Relaxed surfaces of Ti3SiGe2 (Pnma)

Miller indices refer to the conventional cell with roughly a = 6.6 Å, b = 11.1 Å, c = 5.1 Å. A slab's termination, or an adsorbate's site, needn't be the most stable one. Unless it was free, the lattice is the bulk crystal's, which may come from another functional.

A (230) slab (24 Ge, 12 Si and 36 Ti atoms), relaxed in RPBE:
72
Lattice="5.1309 0 0 0 30.1948 0 0 0 20.4974" pbc="T T F"
Ge 4.303 3.179 7.196
Ge 3.358 8.18 7.226
Ge 3.393 18.277 7.196
Ge 4.338 23.277 7.226
Si 4.342 13.213 7.312
Si 3.354 28.31 7.312
Ti 3.232 0.642 7.687
Ti 4.527 5.727 7.663
Ti 3.231 10.746 7.658
Ge 0.749 11.328 7.69
Ti 4.464 15.739 7.687
Ti 3.169 20.825 7.663
Ti 4.465 25.844 7.658
Ge 1.817 26.426 7.69
Ge 0.742 1.273 7.808
Ge 1.823 16.371 7.808
Si 1.854 6.329 7.922
Si 0.712 21.426 7.922
Ti 1.895 13.727 8.042
Ti 0.67 28.825 8.042
Ti 1.863 3.71 8.058
Ti 0.699 8.684 8.111
Ti 0.703 18.808 8.058
Ti 1.866 23.781 8.111
Si 4.44 0.355 9.847
Si 3.256 15.452 9.847
Ge 3.331 5.423 9.872
Ge 4.399 10.448 9.884
Ge 4.365 20.52 9.872
Ge 3.297 25.545 9.884
Ti 4.445 2.941 10.01
Ti 3.169 8.05 10.02
Ti 4.459 13.093 10.002
Ti 3.251 18.039 10.01
Ti 4.528 23.147 10.02
Ti 3.237 28.19 10.002
Ti 1.962 0.879 10.477
Ti 0.686 5.988 10.488
Ti 1.894 10.933 10.496
Ti 0.603 15.976 10.477
Ti 1.88 21.085 10.488
Ti 0.672 26.031 10.496
Ge 1.8 3.506 10.626
Ge 1.834 13.578 10.614
Ge 0.766 18.604 10.626
Ge 0.732 28.676 10.614
Si 0.691 8.574 10.65
Si 1.875 23.671 10.65
Ti 4.432 0.245 12.387
Ti 3.268 5.218 12.439
Ti 3.264 15.342 12.387
Ti 4.428 20.316 12.439
Ti 4.461 10.299 12.455
Ti 3.235 25.396 12.455
Si 3.277 2.6 12.576
Si 4.419 17.697 12.576
Ge 4.388 7.655 12.689
Ge 3.308 22.753 12.689
Ti 0.604 3.201 12.835
Ti 1.899 8.287 12.81
Ge 3.314 12.698 12.807
Ti 0.666 13.28 12.84
Ti 1.962 18.299 12.835
Ti 0.667 23.384 12.81
Ge 4.382 27.795 12.807
Ti 1.9 28.377 12.84
Si 1.777 10.813 13.185
Si 0.789 25.911 13.185
Ge 1.773 0.749 13.272
Ge 0.828 5.749 13.301
Ge 0.792 15.846 13.272
Ge 1.738 20.847 13.301

A (230) slab with H added as an adsorbate (24 Ge, 1 H, 12 Si and 36 Ti atoms), relaxed in RPBE with the first 36 atoms held:
73
Lattice="5.1309 0 0 0 30.1948 0 0 0 20.4974" pbc="T T F"
Ge 4.303 3.179 5.946
Ge 3.393 18.277 5.946
Ge 3.358 8.18 5.976
Ge 4.338 23.277 5.976
Si 4.342 13.213 6.062
Si 3.354 28.31 6.062
Ti 3.232 0.642 6.437
Ti 4.527 5.727 6.413
Ti 3.231 10.746 6.408
Ge 0.749 11.328 6.44
Ti 4.464 15.739 6.437
Ti 3.169 20.825 6.413
Ti 4.465 25.844 6.408
Ge 1.817 26.426 6.44
Ge 0.742 1.273 6.558
Ge 1.823 16.371 6.558
Si 1.854 6.329 6.672
Si 0.712 21.426 6.672
Ti 1.863 3.71 6.808
Ti 1.895 13.727 6.792
Ti 0.703 18.808 6.808
Ti 0.67 28.825 6.792
Ti 0.699 8.684 6.861
Ti 1.866 23.781 6.861
Si 4.44 0.355 8.597
Ge 3.331 5.423 8.622
Ge 4.399 10.448 8.634
Si 3.256 15.452 8.597
Ge 4.365 20.52 8.622
Ge 3.297 25.545 8.634
Ti 4.445 2.941 8.76
Ti 3.169 8.05 8.77
Ti 4.459 13.093 8.752
Ti 3.251 18.039 8.76
Ti 4.528 23.147 8.77
Ti 3.237 28.19 8.752
Ti 1.961 0.879 9.231
Ti 0.686 5.987 9.237
Ti 1.893 10.93 9.246
Ti 0.602 15.97 9.228
Ti 1.876 21.07 9.227
Ti 0.671 26.027 9.238
Ge 1.801 3.506 9.374
Si 0.691 8.573 9.399
Ge 1.834 13.575 9.363
Ge 0.762 18.594 9.373
Si 1.871 23.663 9.401
Ge 0.739 28.672 9.364
Ti 4.447 0.24 11.138
Ti 3.26 15.338 11.138
Ti 3.27 5.22 11.189
Ti 4.461 10.299 11.205
Ti 4.416 20.3 11.188
Ti 3.314 25.336 11.208
Si 3.288 2.604 11.322
Si 4.413 17.691 11.327
Ge 4.391 7.656 11.438
Ge 3.291 22.706 11.381
Ti 0.611 3.208 11.585
Ti 1.901 8.285 11.558
Ge 3.312 12.696 11.558
Ti 0.664 13.274 11.589
Ti 1.955 18.292 11.584
Ti 0.652 23.447 11.582
Ge 4.402 27.794 11.556
Ti 1.929 28.426 11.589
Si 1.778 10.81 11.935
Si 0.951 25.991 11.876
Ge 1.779 0.773 12.031
Ge 0.788 15.84 12.021
Ge 1.719 20.842 12.049
Ge 0.831 5.753 12.052
H 4.783 24.86 12.462

A (230) slab with H added as an adsorbate (24 Ge, 1 H, 12 Si and 36 Ti atoms), relaxed in RPBE with the first 36 atoms held:
73
Lattice="5.1309 0 0 0 30.1948 0 0 0 20.4974" pbc="T T F"
Ge 4.303 3.179 5.946
Ge 3.393 18.277 5.946
Ge 3.358 8.18 5.976
Ge 4.338 23.277 5.976
Si 4.342 13.213 6.062
Si 3.354 28.31 6.062
Ti 3.232 0.642 6.437
Ti 4.527 5.727 6.413
Ti 3.231 10.746 6.408
Ge 0.749 11.328 6.44
Ti 4.464 15.739 6.437
Ti 3.169 20.825 6.413
Ti 4.465 25.844 6.408
Ge 1.817 26.426 6.44
Ge 0.742 1.273 6.558
Ge 1.823 16.371 6.558
Si 1.854 6.329 6.672
Si 0.712 21.426 6.672
Ti 1.863 3.71 6.808
Ti 1.895 13.727 6.792
Ti 0.703 18.808 6.808
Ti 0.67 28.825 6.792
Ti 0.699 8.684 6.861
Ti 1.866 23.781 6.861
Si 4.44 0.355 8.597
Ge 3.331 5.423 8.622
Ge 4.399 10.448 8.634
Si 3.256 15.452 8.597
Ge 4.365 20.52 8.622
Ge 3.297 25.545 8.634
Ti 4.445 2.941 8.76
Ti 3.169 8.05 8.77
Ti 4.459 13.093 8.752
Ti 3.251 18.039 8.76
Ti 4.528 23.147 8.77
Ti 3.237 28.19 8.752
Ti 1.966 0.892 9.214
Ti 0.686 6.004 9.236
Ti 1.893 10.934 9.243
Ti 0.604 15.975 9.227
Ti 1.88 21.084 9.237
Ti 0.673 26.031 9.243
Ge 1.774 3.516 9.357
Si 0.692 8.579 9.402
Ge 1.834 13.578 9.363
Ge 0.765 18.602 9.375
Si 1.875 23.67 9.399
Ge 0.743 28.68 9.356
Ti 3.266 15.339 11.137
Ti 4.508 0.275 11.162
Ti 3.271 5.232 11.19
Ti 4.459 10.294 11.206
Ti 4.429 20.313 11.189
Ti 3.241 25.399 11.205
Si 3.222 2.648 11.267
Si 4.42 17.695 11.327
Ge 4.397 7.652 11.44
Ge 3.308 22.754 11.438
Ge 4.401 27.805 11.548
Ti 0.6 3.136 11.579
Ti 1.904 8.275 11.558
Ge 3.312 12.694 11.558
Ti 0.664 13.274 11.589
Ti 1.962 18.294 11.583
Ti 0.669 23.379 11.56
Ti 1.914 28.354 11.577
Si 1.778 10.805 11.93
Si 0.794 25.905 11.929
Ge 1.867 0.716 12.002
Ge 0.822 5.72 12.047
Ge 0.793 15.843 12.02
Ge 1.74 20.844 12.05
H 4.543 1.835 12.284

A (230) slab with N added as an adsorbate (24 Ge, 1 N, 12 Si and 36 Ti atoms), relaxed in RPBE with the first 36 atoms held:
73
Lattice="5.1309 0 0 0 30.1948 0 0 0 20.4974" pbc="T T F"
Ge 4.303 3.179 5.946
Ge 3.393 18.277 5.946
Ge 3.358 8.18 5.976
Ge 4.338 23.277 5.976
Si 4.342 13.213 6.062
Si 3.354 28.31 6.062
Ti 3.232 0.642 6.437
Ti 4.527 5.727 6.413
Ti 3.231 10.746 6.408
Ge 0.749 11.328 6.44
Ti 4.464 15.739 6.437
Ti 3.169 20.825 6.413
Ti 4.465 25.844 6.408
Ge 1.817 26.426 6.44
Ge 0.742 1.273 6.558
Ge 1.823 16.371 6.558
Si 1.854 6.329 6.672
Si 0.712 21.426 6.672
Ti 1.863 3.71 6.808
Ti 1.895 13.727 6.792
Ti 0.703 18.808 6.808
Ti 0.67 28.825 6.792
Ti 0.699 8.684 6.861
Ti 1.866 23.781 6.861
Si 4.44 0.355 8.597
Ge 3.331 5.423 8.622
Ge 4.399 10.448 8.634
Si 3.256 15.452 8.597
Ge 4.365 20.52 8.622
Ge 3.297 25.545 8.634
Ti 4.445 2.941 8.76
Ti 3.169 8.05 8.77
Ti 4.459 13.093 8.752
Ti 3.251 18.039 8.76
Ti 4.528 23.147 8.77
Ti 3.237 28.19 8.752
Ti 1.962 0.895 9.229
Ti 0.684 5.99 9.238
Ti 1.894 10.929 9.248
Ti 0.603 15.964 9.228
Ti 1.865 21.073 9.23
Ti 0.682 26.055 9.228
Ge 1.798 3.517 9.375
Si 0.691 8.574 9.4
Ge 1.835 13.572 9.363
Ge 0.76 18.587 9.375
Si 1.852 23.669 9.402
Ge 0.75 28.689 9.362
Ti 4.45 0.293 11.128
Ti 3.261 15.322 11.137
Ti 3.266 5.235 11.189
Ti 4.463 10.298 11.205
Ti 4.409 20.258 11.187
Si 3.281 2.627 11.327
Si 4.415 17.664 11.322
Ge 3.242 22.631 11.272
Ti 3.442 25.333 11.301
Ge 4.389 7.662 11.441
Ge 4.425 27.857 11.448
Ti 0.605 3.221 11.585
Ti 1.9 8.284 11.559
Ge 3.312 12.688 11.56
Ti 0.664 13.262 11.589
Ti 1.96 18.265 11.585
Ti 0.616 23.412 11.644
Ti 1.948 28.444 11.601
Si 1.779 10.806 11.938
Ge 1.779 0.791 12.04
Ge 0.791 15.821 12.024
Si 0.991 26.035 11.999
Ge 0.826 5.762 12.055
Ge 1.697 20.794 12.092
N 4.891 24.871 12.575

A (230) slab with N added as an adsorbate (24 Ge, 1 N, 12 Si and 36 Ti atoms), relaxed in RPBE with the first 36 atoms held:
73
Lattice="5.1309 0 0 0 30.1948 0 0 0 20.4974" pbc="T T F"
Ge 4.303 3.179 5.946
Ge 3.393 18.277 5.946
Ge 3.358 8.18 5.976
Ge 4.338 23.277 5.976
Si 4.342 13.213 6.062
Si 3.354 28.31 6.062
Ti 3.232 0.642 6.437
Ti 4.527 5.727 6.413
Ti 3.231 10.746 6.408
Ge 0.749 11.328 6.44
Ti 4.464 15.739 6.437
Ti 3.169 20.825 6.413
Ti 4.465 25.844 6.408
Ge 1.817 26.426 6.44
Ge 0.742 1.273 6.558
Ge 1.823 16.371 6.558
Si 1.854 6.329 6.672
Si 0.712 21.426 6.672
Ti 1.863 3.71 6.808
Ti 1.895 13.727 6.792
Ti 0.703 18.808 6.808
Ti 0.67 28.825 6.792
Ti 0.699 8.684 6.861
Ti 1.866 23.781 6.861
Si 4.44 0.355 8.597
Ge 3.331 5.423 8.622
Ge 4.399 10.448 8.634
Si 3.256 15.452 8.597
Ge 4.365 20.52 8.622
Ge 3.297 25.545 8.634
Ti 4.445 2.941 8.76
Ti 3.169 8.05 8.77
Ti 4.459 13.093 8.752
Ti 3.251 18.039 8.76
Ti 4.528 23.147 8.77
Ti 3.237 28.19 8.752
Ti 1.949 0.868 9.212
Ti 0.69 6.012 9.209
Ti 1.892 10.949 9.245
Ti 0.603 15.979 9.228
Ti 1.88 21.081 9.238
Ti 0.671 26.02 9.249
Ge 1.775 3.504 9.377
Si 0.706 8.586 9.399
Ge 1.832 13.588 9.363
Ge 0.765 18.604 9.374
Si 1.876 23.665 9.399
Ge 0.727 28.662 9.364
Ti 4.417 0.18 11.138
Ti 3.262 15.354 11.136
Si 3.229 2.474 11.184
Ti 4.47 10.331 11.2
Ti 4.431 20.313 11.188
Ti 3.234 25.374 11.205
Ti 3.446 5.122 11.298
Si 4.42 17.703 11.327
Ge 4.408 7.693 11.368
Ge 3.306 22.741 11.438
Ti 1.923 8.369 11.574
Ge 3.319 12.722 11.551
Ti 0.665 13.3 11.589
Ti 1.963 18.297 11.582
Ti 0.665 23.364 11.558
Ge 4.38 27.758 11.557
Ti 1.9 28.343 11.591
Ti 0.571 3.228 11.67
Si 1.773 10.86 11.95
Si 0.789 25.882 11.939
Ge 1.743 0.699 12.048
Ge 0.792 15.858 12.025
Ge 1.052 5.903 12.147
Ge 1.74 20.839 12.054
N 4.782 4.625 12.611
